Relaxed structures: In0.1875Ga0.8125As0.625Sb0.375/Al0.625Ga0.375As0.375Sb0.625 on InP(001)

Each layer is strained to the substrate's lattice, and an alloy is one quasirandom cell.

A superlattice of the two layers (Al15As25Ga28In5Sb23), relaxed in r2SCAN:
96
Lattice="8.3226 0 0 0 8.3226 0 0 0 35.8513" pbc="T T T"
Ga 0.011 4.094 0.823
In 8.304 0.067 0.867
Ga 4.144 4.169 0.865
In 4.178 8.299 0.94
As 2.092 4.148 2.24
As 6.222 4.15 2.248
As 2.067 8.31 2.437
As 6.253 8.314 2.496
Ga 2.159 2.117 3.672
Ga 6.138 2.131 3.733
Ga 2.079 6.183 3.701
Ga 6.24 6.174 3.758
As 0.034 6.125 5.083
As 4.125 6.218 5.125
As 4.114 2.093 5.159
Sb 0.019 2.173 5.152
Ga 4.078 4.169 6.532
Ga 4.087 8.307 6.543
Ga 0.111 4.275 6.661
In 0.096 8.191 6.669
As 2.134 4.199 8.054
Sb 6.218 4.207 8.057
As 2.225 8.285 8.174
Sb 6.125 8.283 8.197
Ga 2.122 2.126 9.448
Ga 6.241 2.135 9.617
Ga 2.201 6.191 9.559
Ga 6.107 6.185 9.74
Sb 0.057 2.163 11.091
Sb 4.135 2.188 11.119
As 4.11 6.124 11.124
Sb 0.032 6.171 11.091
Ga 4.141 4.261 12.71
In 4.132 8.22 12.664
In 0.024 0.001 12.803
Ga 0.02 4.176 12.775
As 2.113 4.203 14.147
As 6.21 4.203 14.133
As 2.131 8.294 14.32
As 6.19 8.297 14.266
Ga 2.183 2.128 15.521
Ga 6.13 2.106 15.517
Ga 2.101 6.206 15.64
Ga 6.222 6.233 15.632
Sb 0.002 2.1 16.959
As 4.149 2.096 16.993
As 0.008 6.242 16.983
As 4.155 6.228 17.048
Ga 4.098 0.022 18.415
Ga 4.158 4.138 18.4
Ga 8.32 4.264 18.413
Al 0.087 8.225 18.44
As 2.077 0.009 19.89
Sb 6.25 0.003 19.954
Sb 2.07 4.16 19.973
Sb 6.249 4.151 19.978
Al 1.981 1.95 21.441
Al 2.088 6.382 21.392
Al 6.225 6.244 21.54
Al 6.367 2.07 21.585
As 0.057 2.027 23.017
Sb 4.129 2.041 22.985
Sb 0.043 6.268 23.058
Sb 4.109 6.285 23.061
Al 0.118 4.025 24.484
Ga 4.044 4.137 24.531
Al 0.009 0.112 24.591
Al 4.154 0.031 24.663
As 2.075 0.041 25.989
As 6.244 0.057 25.983
As 2.076 4.113 25.992
Sb 6.231 4.125 25.991
Al 2.072 6.245 27.296
Ga 2.147 2.071 27.43
Al 6.246 6.378 27.408
Ga 6.137 1.978 27.528
As 4.109 2.028 28.945
Sb 0.039 6.302 28.948
Sb 0.018 2.034 28.952
Sb 4.12 6.281 28.959
Ga 4.146 4.041 30.365
Ga 8.319 4.164 30.414
Ga 4.045 0.108 30.524
Al 0.128 0.01 30.614
Sb 6.231 4.106 31.949
Sb 6.229 0.052 32.039
Sb 2.074 4.127 31.968
As 2.088 0.062 32.09
Al 2.09 6.32 33.443
Al 6.215 6.206 33.507
Al 1.979 2.036 33.6
Al 6.359 2.116 33.673
Sb 4.153 2.137 35.101
As 0.022 2.157 35.12
Sb 0.006 6.173 35.055
Sb 4.137 6.173 35.066
